Relaxed structures: amorphous B49Si18H17C16 at 1.909 g/cm³

A learned potential made each cell by melting and quenching, and DFT then relaxed it at 0 K.

A cell of the glass, at a fixed density (B55C18H19Si20), relaxed in r2SCAN+rVV10:
112
Lattice="10.6574 0 0 0 10.6574 0 0 0 10.6574" pbc="T T T"
B 5.593 2.515 0.055
B 4.407 3.639 0.1
B 2.913 2.666 0.177
B 2.908 4.414 0.316
Si 0.953 9.605 0.264
B 9.301 0.624 0.444
Si 10.515 3.614 0.51
H 6.794 9.758 0.523
B 4.561 1.248 0.713
B 6.899 5.053 0.752
B 5.195 5.403 0.785
B 5.958 3.735 1.296
H 7.802 5.554 1.328
B 9.791 1.928 1.39
H 10.191 5.993 1.498
B 9.762 10.092 1.647
B 3.485 7.274 1.653
B 2.766 5.165 1.841
C 4.198 5.969 1.815
C 10.512 5.021 1.888
H 9.58 8.934 1.912
B 8.583 0.836 2.097
Si 2.676 2.026 2.094
Si 1.37 -0.001 2.316
C 4.466 1.158 2.306
B 5.829 1.903 2.693
B 1.32 5.184 2.694
C 7.111 0.889 2.772
H 6.299 6.202 2.84
B 9.467 2.233 2.95
C 5.822 3.466 2.917
B 9.665 4.392 2.94
B 3.703 8.498 2.851
B 10.164 0.6 3.046
B 2.493 3.825 3.027
B 3.824 0.095 3.198
C 2.685 9.67 3.241
H 7.932 6.665 3.261
Si 4.319 4.646 3.365
H 8.397 8.982 3.478
C 6.714 10.456 3.547
C 6.895 6.691 3.611
C 7.342 9.156 3.624
C 6.456 8.105 3.665
C 5.034 8.597 3.734
B 9.011 3.452 4.011
H 9.373 7.551 4.028
B 5.282 10.182 4.08
B 1.656 4.499 4.248
Si 7.051 3.878 4.332
B 10.338 7.818 4.657
Si 1.185 6.439 4.789
B 2.7 9.373 4.824
Si 10.049 0.078 4.985
B 6.782 5.799 5.007
B 4.282 8.568 5.122
C 0.054 9.08 5.335
H 1.683 0.941 5.411
B 4.093 10.425 5.358
Si 4.868 5.66 5.555
Si 10.072 3.373 5.682
B 2.522 7.7 5.735
B 1.193 4.472 5.826
B 2.384 0.061 5.858
H 7.561 6.082 5.894
B 1.484 9.162 6.012
H 0.491 5.538 6.124
C 4.178 7.392 6.122
B 9.413 1.329 6.452
B 7.801 0.977 6.58
Si 6.457 2.746 6.578
B 5.214 10.433 6.92
B 3.582 0.509 6.951
B 4.156 4.434 7.035
B 2.298 4.241 7.135
C 6.605 0.387 7.21
H 8.777 8.785 7.349
Si 8.617 3.226 7.414
B 3.292 7.124 7.432
B 1.825 8.215 7.437
Si 3.409 2.392 7.649
B 4.693 8.302 7.565
B 2.319 9.986 7.649
C 5.074 3.322 7.747
H 0.568 2.692 7.809
H 0.827 7.76 7.902
H 5.736 7.899 7.961
B 3.12 5.547 8.077
B 4.103 9.936 8.144
Si 9.835 0.333 8.259
B 1.53 3.16 8.334
C 8.865 9.353 8.276
H 0.476 5.467 8.396
B 3.17 8.487 8.539
B 1.533 4.932 8.563
H 6.87 6.284 8.592
Si 7.466 10.431 8.91
Si 1.332 0.324 9.091
H 9.229 8.706 9.085
B 5.371 3.616 9.273
B 2.276 2.075 9.42
Si 6.23 5.452 9.624
C 8.71 0.982 9.687
Si 8.659 2.867 9.753
B 4.247 5.073 9.835
B 2.576 5.611 9.8
H 6.256 8.578 9.939
B 1.564 3.671 10.047
Si 4.679 10.454 10.005
C 6.324 9.641 10.197
B 6.948 3.585 10.419
Si 2.506 7.67 10.446

A cell of the glass, at a fixed density (B55C18H19Si20), relaxed in r2SCAN+rVV10:
112
Lattice="10.6574 0 0 0 10.6574 0 0 0 10.6574" pbc="T T T"
B 6.842 1.268 0.046
Si 2.081 2.957 0.113
H 5.795 0.697 0.159
B 9.641 6.661 0.161
B 0.496 4.234 0.381
Si 2.432 5.787 0.453
B 6.954 3.016 0.562
H 6.26 6.628 0.648
B 8.306 4.143 0.714
B 0.49 5.942 0.723
H 4.402 8.167 0.785
Si 9.208 0.01 0.937
B 8.327 5.932 1.111
C 5.455 3.279 1.275
B 9.796 3.481 1.314
H 1.942 9.943 1.345
B 7.717 1.498 1.518
C 6.985 6.671 1.475
H 6.029 9.929 1.525
B 1.872 1.873 1.826
C 4.393 8.518 1.826
B 9.417 1.969 1.906
H 3.565 9.218 1.92
B 0.276 1.159 2.031
C 3.344 5.594 2.047
B 9.888 6.352 1.976
B 1.725 0.165 2.113
B 0.16 4.755 2.098
C 9.074 4.76 2.154
B 6.91 8.027 2.24
C 5.75 9.116 2.204
Si 4.977 4.71 2.425
B 9.631 9.418 2.626
Si 5.97 2.137 2.723
B 6.236 6.204 2.887
Si 4.333 7.019 2.912
B 2.842 1.293 3.091
B 2.715 4.715 3.183
B 9.731 7.703 3.206
B 8.23 8.703 3.181
H 5.669 9.589 3.195
B 8.232 1.706 3.289
B 1.248 2.613 3.268
C 1.178 4.275 3.333
B 0.119 10.57 3.312
B 10.045 1.54 3.483
C 4.308 1.571 3.757
Si 8.303 4.443 3.85
B 8.112 7.248 3.816
C 7.253 2.855 3.981
Si 8.458 10.529 4.115
C 3.953 4.325 4.169
C 7.262 6.039 4.155
Si 1.852 10.473 4.2
B 0.657 1.534 4.57
B 4.453 2.95 4.603
C 3.924 6.976 4.747
B 0.568 4.526 4.772
H 2.821 7.112 4.78
C 9.706 4.43 5.11
B 4.384 5.5 5.145
H 4.41 7.779 5.311
Si 10.385 7.85 5.331
Si 4.553 0.982 5.543
B 6.91 2.702 5.537
C 5.311 2.652 5.924
Si 7.076 5.849 5.963
B 8.433 10.476 6.112
B 9.465 3.37 6.204
Si 2.698 10.089 6.295
C 5.315 5.254 6.436
Si 0.958 1.194 6.539
Si 9.552 5.884 6.473
C 8.091 2.739 6.602
Si 1.745 7.755 6.612
B 9.637 9.351 6.608
Si 1.727 4.726 6.679
H 7.388 8.108 6.783
H 5.948 10.608 6.974
B 5.265 3.752 7.085
B 8.005 9.103 7.137
B 9.917 0.287 7.234
B 8.31 1.246 7.161
H 5.057 5.984 7.229
B 7.106 10.593 7.328
B 1.973 2.787 7.476
H 3.042 2.409 7.843
Si 0.073 3.411 7.784
B 1.878 6.295 7.958
B 0.23 5.511 8.066
B 8.175 2.72 8.284
B 9.449 9.394 8.315
B 9.351 1.256 8.714
B 7.556 0.857 8.839
B 5.375 3.462 8.762
B 7.648 9.66 8.8
H 10.202 8.656 8.87
C 9.598 2.762 9.045
H 6.539 7.725 9.045
H 4.078 6.816 9.134
B 2.985 6.312 9.211
Si 7.1 4.338 9.323
B 6.724 2.393 9.362
C 6.633 8.698 9.54
H 5.633 9.15 9.547
B 8.887 10.581 9.608
B 10.401 5.353 9.782
B 8.687 5.303 10.139
B 9.657 3.771 10.246
Si 4.324 3.365 10.41
H 9.517 7.788 10.481
H 6.918 8.514 10.572

A cell of the glass, at a fixed density (B56C18H20Si21), relaxed in r2SCAN+rVV10:
115
Lattice="10.7583 0 0 0 10.7583 0 0 0 10.7583" pbc="T T T"
B 3.477 10.231 0.006
Si 10.43 10.702 0.06
Si 5.887 3.814 0.27
B 2.587 3.84 0.427
B 4.076 8.56 0.535
C 8.248 6.098 0.643
B 6.37 10.586 0.571
B 0.245 1.744 0.793
B 9.748 5.969 0.772
H 2.013 6.262 1.028
B 1.671 5.114 1.21
Si 0.913 9.047 1.31
B 5.744 9.038 1.259
B 3.543 0.554 1.441
B 10.637 4.635 1.372
Si 2.215 2.029 1.517
H 6.63 8.276 1.5
B 2.919 9.513 1.517
B 9.923 2.891 1.633
H 8.761 2.606 1.709
B 5.484 0.158 1.845
B 7.604 5.642 1.866
B 2.619 4.027 2.193
B 4.332 8.613 2.239
B 6.124 3.907 2.414
B 0.323 1.971 2.589
H 0.24 8.736 2.609
B 1.137 4.748 2.81
C 4.479 0.549 2.875
C 6.955 5.043 3.021
B 10.605 3.626 3.136
B 3.711 9.997 3.133
H 0.006 1.001 3.205
B 1.578 3.06 3.295
Si 4.103 4.438 3.407
H 9.712 7.398 3.501
C 5.372 3.059 3.56
H 1.212 5.65 3.585
B 4.651 1.696 3.862
B 4.43 8.288 3.943
H 7.788 2.966 4.024
H 5.901 3.354 4.482
B 9.469 6.815 4.521
H 2.356 8.829 4.457
C 3.302 9.371 4.525
C 9.828 3.923 4.606
H 0.815 10.663 4.575
B 8.696 2.827 4.777
H 8.079 0.781 4.87
Si 7.314 5.407 4.907
Si 3.879 6.232 4.856
C 9.291 5.37 4.989
H 1.499 7.208 4.958
Si 2.371 2.556 5.17
Si 5.937 7.377 5.202
H 10.638 3.774 5.34
C 4.107 1.481 5.368
C 8.517 1.482 5.601
B 9.834 8.049 5.677
C 0.869 10.64 5.667
B 0.76 7.48 5.852
Si 3.244 10.63 5.875
H 7.117 9.761 6.006
Si 3.586 4.351 6.083
B 9.961 6.33 6.121
B 1.361 1.205 6.345
B 0.36 9.213 6.27
B 5.059 2.12 6.45
Si 9.799 0.564 6.599
B 9.442 9.275 6.734
B 7.872 9.829 6.939
Si 7.12 1.474 7.002
C 4.788 3.472 7.234
B 0.614 6.487 7.28
Si 6.611 4.266 7.369
H 1.25 5.483 7.449
B 1.294 8.183 7.427
Si 5.991 7.61 7.579
B 2.923 8.659 7.69
C 3.423 10.168 7.691
H 3.742 7.769 7.849
B 9.629 6.458 7.858
B 1.083 1.552 7.975
B 10.725 9.207 8.049
C 10.283 1.288 8.211
B 9.269 8.154 8.162
C 7.471 2.791 8.304
B 7.615 8.765 8.446
Si 5.099 10.73 8.405
H 9.448 5.43 8.45
B 6.554 5.93 8.524
B 7.937 7.095 8.535
B 7.293 10.405 8.461
B 0.145 7.543 8.647
Si 3.88 2.805 8.913
B 6.042 9.108 8.923
B 0.266 10.661 8.881
C 2.135 2.074 9.062
Si 2.292 0.131 9.169
Si 9.098 2.345 9.287
C 5.162 1.534 9.443
B 6.465 2.462 9.522
H 1.016 5.05 9.584
C 5.996 5.711 10.064
B 4.653 5.284 10.161
B 7.38 6.342 10.178
Si 8.067 0.3 10.29
B 1.423 2.657 10.4
C 3.927 4.037 10.363
B 5.23 9.589 10.386
B 0.999 4.35 10.551
B 4.893 0.568 10.725
B 10.447 3.186 10.707
Si 0.227 7.307 10.654
H 3.75 7.566 10.699

A cell of the glass, at a fixed density (B55C18H19Si20), relaxed in r2SCAN+rVV10:
112
Lattice="10.6574 0 0 0 10.6574 0 0 0 10.6574" pbc="T T T"
B 4.991 0.962 0.129
B 2.2 4.427 0.067
Si 3.174 6.427 0.232
B 9.239 2.836 0.516
H 6.415 8.015 0.473
B 7.58 2.951 0.589
C 4.813 5.627 0.647
Si 10.225 0.775 0.699
B 5.376 8.829 0.699
B 6.169 10.463 1.004
C 2.783 4.031 1.464
Si 5.928 6.825 1.547
Si 1.722 10.259 1.467
B 4.295 4.395 1.613
C 4.824 0.632 1.669
Si 8.199 10.481 1.746
Si 10.592 2.889 2.053
B 6.703 3.193 2.1
B 1.986 2.99 2.243
B 4.568 8.144 2.243
B 4.965 9.826 2.163
H 9.99 6.46 2.293
Si 2.414 7.346 2.281
B 1.074 8.758 2.52
C 5.328 3.758 2.603
B 10.218 8.568 2.805
Si 4.619 1.948 2.993
Si 2.038 5.158 3.021
B 7.501 7.02 2.953
B 9.295 6.945 3.135
B 8.422 8.612 3.056
B 8.388 1.152 3.353
C 2.788 2.276 3.397
Si 2.079 0.556 3.541
B 7.575 2.702 3.52
B 9.368 2.601 3.641
B 5.302 8.995 3.67
B 5.723 4.434 3.973
B 6.838 8.373 3.985
B 8.336 5.839 4.127
Si 4.145 7.213 4.051
B 6.989 1.036 4.196
B 0.507 9.278 4.165
C 0.418 0.224 4.387
B 9.694 8.43 4.428
B 4.667 10.377 4.409
C 5.514 1.036 4.458
B 9.726 0.979 4.453
B 8.358 4.106 4.485
B 6.807 6.689 4.577
B 2.721 3.077 4.745
C 6.839 3.579 4.724
C 5.397 5.857 4.661
B 8.176 9.258 4.796
C 8.237 0.222 4.855
B 1.943 4.611 4.92
B 9.698 6.73 4.942
C 3.189 10.479 4.857
H 1.245 8.592 5.036
B 10.068 2.747 5.262
Si 2.979 8.756 5.439
B 7.205 8.05 5.7
Si 0.707 1.378 5.829
Si 5.357 2.246 5.84
B 8.117 6.562 5.772
H 8.133 0.678 5.858
B 9.051 5.266 5.862
B 8.945 8.106 5.946
C 3.614 2.701 6.009
C 9.22 3.789 6.044
Si 0.699 5.789 5.963
B 5.039 5.528 6.214
B 6.796 3.449 6.341
Si 2.944 0.991 6.371
Si 3.3 4.458 6.577
H 6.399 8.373 6.561
H 6.016 4.516 6.693
H 9.513 8.424 6.943
H 0.858 9.721 7.046
C 8.196 3.295 7.096
C 3.2 8.893 7.29
H 8.399 2.259 7.4
B 1.442 6.227 7.845
Si 5.377 6.779 7.761
B 1.744 9.494 7.82
B 3.249 10.487 7.895
H 8.24 3.885 8.019
H 7.764 6.193 8.137
H 1.604 4.031 8.202
C 2.383 4.822 8.18
B 2.234 7.781 8.179
B 4.004 8.021 8.409
H 10.463 0.907 8.589
H 0.461 6.228 8.579
C 6.95 6.572 8.758
H 6.412 10.043 9.113
H 7.249 7.544 9.164
B 2.03 10.619 9.185
B 0.717 1.017 9.431
B 1.484 8.891 9.438
C 3.099 4.722 9.545
H 6.805 5.877 9.591
B 3.863 10.638 9.57
B 2.937 7.967 9.791
Si 0.011 2.774 9.856
H 0.397 8.637 9.864
B 5.559 10.135 9.947
B 4.277 8.98 9.957
B 4.599 4.522 10.19
Si 5.808 2.835 10.395
H 0.971 4.369 10.487
B 2.7 9.663 10.478

A cell of the glass, at a fixed density (B55C18H19Si20), relaxed in r2SCAN+rVV10:
112
Lattice="10.6574 0 0 0 10.6574 0 0 0 10.6574" pbc="T T T"
B 2.378 5.999 0.224
B 4.753 10.383 0.172
Si 10.175 8.78 0.334
H 6.392 3.171 0.369
C 6.319 2.19 0.853
Si 0.229 6.707 0.99
Si 8.012 9.55 1.003
Si 2.923 4.187 1.321
Si 6.385 5.28 1.33
H 3.088 0.144 1.524
B 4.134 7.439 1.506
C 4.012 10.208 1.621
Si 9.967 0.098 1.69
B 2.473 6.555 1.703
Si 9.776 4.288 1.915
C 6.844 2.133 2.092
C 3.619 8.849 2.224
B 4.622 4.785 2.29
H 4.613 0.096 2.365
Si 7.579 3.745 2.599
C 10.027 6.079 2.551
H 6.849 1.209 2.672
B 5.297 6.514 2.696
B 7.136 6.743 2.726
B 7.801 8.377 2.66
Si 1.247 3.49 2.846
H 1.386 2.022 3.075
C 2.114 6.89 3.121
B 2.308 8.507 3.072
B 8.821 6.925 3.17
B 4.581 8.06 3.219
B 10.53 9.513 3.208
B 6.213 7.918 3.543
C 4.695 5.321 3.713
B 9.166 8.577 3.685
Si 0.64 6.185 3.895
C 1.314 9.419 3.927
H 1.742 10.428 4.02
H 9.122 2.003 4.121
C 7.256 4.396 4.321
Si 3.518 6.625 4.34
B 7.64 5.982 4.368
C 0.979 4.411 4.588
Si 7.219 9.474 4.553
B 10.482 3.561 4.71
B 5.746 4.757 4.709
C 9.319 2.652 4.989
B 9.446 7.54 5.071
B 6.685 7.395 5.299
B 0.855 8.734 5.302
B 8.036 3.554 5.382
C 0.314 7.252 5.363
H 9.596 2.006 5.835
B 8.212 6.626 5.825
B 1.621 4.697 6.108
B 8.056 8.255 6.13
C 5.308 4.665 6.198
B 2.782 6.251 6.2
B 1.036 6.409 6.511
H 6.435 0.848 6.611
H 3.129 2.569 6.741
B 3.804 4.895 6.668
C 0.857 9.448 6.713
H 1.142 10.516 6.655
C 7.717 3.636 6.902
Si 5.638 6.571 6.896
B 6.199 3.889 7.135
H 4.734 9 7.057
B 2.741 3.6 7.16
Si 8.765 5.206 7.207
H 3.493 0.92 7.256
B 0.144 5.138 7.306
H 0.447 2.638 7.384
H 8.187 2.865 7.524
B 1.046 3.659 7.534
B 7.576 7.022 7.481
B 6.03 0.519 7.683
B 3.753 6.298 7.686
B 2.255 7.157 7.652
B 1.812 8.767 7.781
B 8.066 8.895 7.791
B 5.065 9.719 7.957
Si 10.019 9.692 7.974
B 4.298 0.641 8.074
H 0.977 0.82 8.335
B 0.818 6.418 8.283
B 3.657 4.653 8.385
C 5.571 3.342 8.555
B 6.747 9.784 8.575
B 5.446 1.759 8.838
H 0.044 7.183 8.788
B 2.222 3.825 8.876
B 0.743 4.764 8.902
C 0.235 0.354 8.995
B 6.947 0.823 9.173
H 8.012 1.364 9.199
C 5.346 4.476 9.221
B 2.356 5.764 9.162
B 2.295 9.493 9.248
Si 7.971 6.045 9.304
B 3.864 10.079 9.288
B 5.352 9.143 9.601
B 4.116 1.125 9.835
B 0.794 9.701 9.762
B 6.049 5.635 10.012
Si 2.544 2.422 10.337
Si 9.97 5.007 10.308
H 9.949 2.536 10.395
Si 5.089 7.378 10.412
B 6.556 10.194 10.372
B 5.779 1.145 10.511
Si 0.273 1.415 10.554

A cell of the glass, at a fixed density (B55C18H19Si21), relaxed in r2SCAN+rVV10:
113
Lattice="10.7286 0 0 0 10.7286 0 0 0 10.7286" pbc="T T T"
B 5.426 5.012 0.043
B 3.428 2.393 0.149
C 4.999 2.577 0.286
Si 8.733 9.776 0.428
B 5.23 6.663 0.459
H 3.136 10.028 0.727
B 6.889 9.034 0.793
B 4.054 9.276 0.81
C 5.404 3.727 1.116
H 1.248 7.231 1.063
B 6.654 7.334 1.231
B 3.824 7.572 1.205
B 7.975 2.559 1.359
B 10.645 1.011 1.476
Si 10.023 2.974 1.453
B 2.707 3.211 1.55
Si 7.953 5.941 1.464
B 2.372 6.77 1.608
B 5.538 9.897 1.566
B 6.864 3.723 1.745
B 2.628 4.974 1.709
B 8.774 1.258 1.916
B 9.815 6.234 1.95
C 9.422 10.662 1.948
H 5.636 0.29 1.965
B 4.14 4.308 2.059
B 0.632 6.495 2.091
H 0.889 0.916 2.157
B 5.186 7.053 2.229
H 2.007 2.598 2.292
B 6.282 8.517 2.443
B 4.503 8.702 2.431
C 1.794 5.852 2.768
H 9.662 10.117 2.854
Si 9.52 4.608 3.14
B 7.251 4.682 3.082
B 4.561 5.689 3.106
Si 5.494 3.587 3.268
H 3.876 9.017 3.395
C 7.254 8.78 3.599
H 7.944 1.773 4.045
B 7.905 5.155 4.499
Si 2.116 5.361 4.532
C 8.06 9.063 4.542
C 3.982 5.699 4.574
H 10.596 0.387 4.698
H 1.854 2.786 5.059
B 10.534 3.657 5.121
B 8.141 1.487 5.192
C 1.349 3.753 5.153
B 9.527 5.162 5.176
Si 8.221 7.212 5.178
H 5.941 10.602 5.173
H 3.887 1.881 5.301
Si 5.105 2.732 5.372
B 9.779 0.651 5.529
B 8.385 10.33 5.531
B 4.636 4.717 5.574
B 6.805 0.286 5.879
B 9.648 2.386 5.886
C 9.872 6.613 5.905
H 5.066 8.759 5.929
H 3.344 9.17 5.851
C 8.039 4.576 6.007
Si 3.671 6.743 6.136
B 6.694 1.978 6.307
C 1.797 6.288 6.257
B 8.123 3.016 6.435
B 0.493 7.19 6.44
C 4.081 8.535 6.352
Si 6.789 5.996 6.676
C 4.966 5.5 6.921
H 0.95 1.241 6.991
B 10.483 1.266 7.03
Si 1.413 4.486 6.973
B 9.484 10.402 7.002
B 7.683 10.068 7.099
Si 9.242 5.526 7.333
H 4.1 8.787 7.417
H 7.35 8.956 7.426
B 6.57 0.651 7.575
B 9.688 2.827 7.673
Si 0.029 8.894 7.664
B 7.22 2.28 7.89
C 10.506 4.267 8.043
B 4.86 4.674 8.234
C 7.756 6.236 8.235
B 8.152 0.479 8.287
Si 3.142 3.561 8.475
B 9.773 1.328 8.637
B 8.518 2.387 9.145
Si 1.528 10.063 9.078
Si 5.392 0.367 9.215
Si 3.142 1.179 9.246
B 6.383 3.006 9.159
B 7.61 7.469 9.195
H 3.828 7.808 9.332
C 5.925 4.515 9.357
B 7.286 5.291 9.374
B 0.225 4.538 9.58
Si 9.514 8.103 9.639
B 8.602 0.652 9.822
H 2.113 9.029 9.951
Si 10.727 0.573 10.241
C 5.966 1.881 10.252
B 6.3 7.874 10.291
B 4.487 8.008 10.309
B 5.503 9.484 10.497
B 7.584 1.896 10.583
Si 2.055 4.23 10.584
C 8.241 5.032 10.567
Si 9.922 5.945 10.62
B 8.602 3.489 10.718
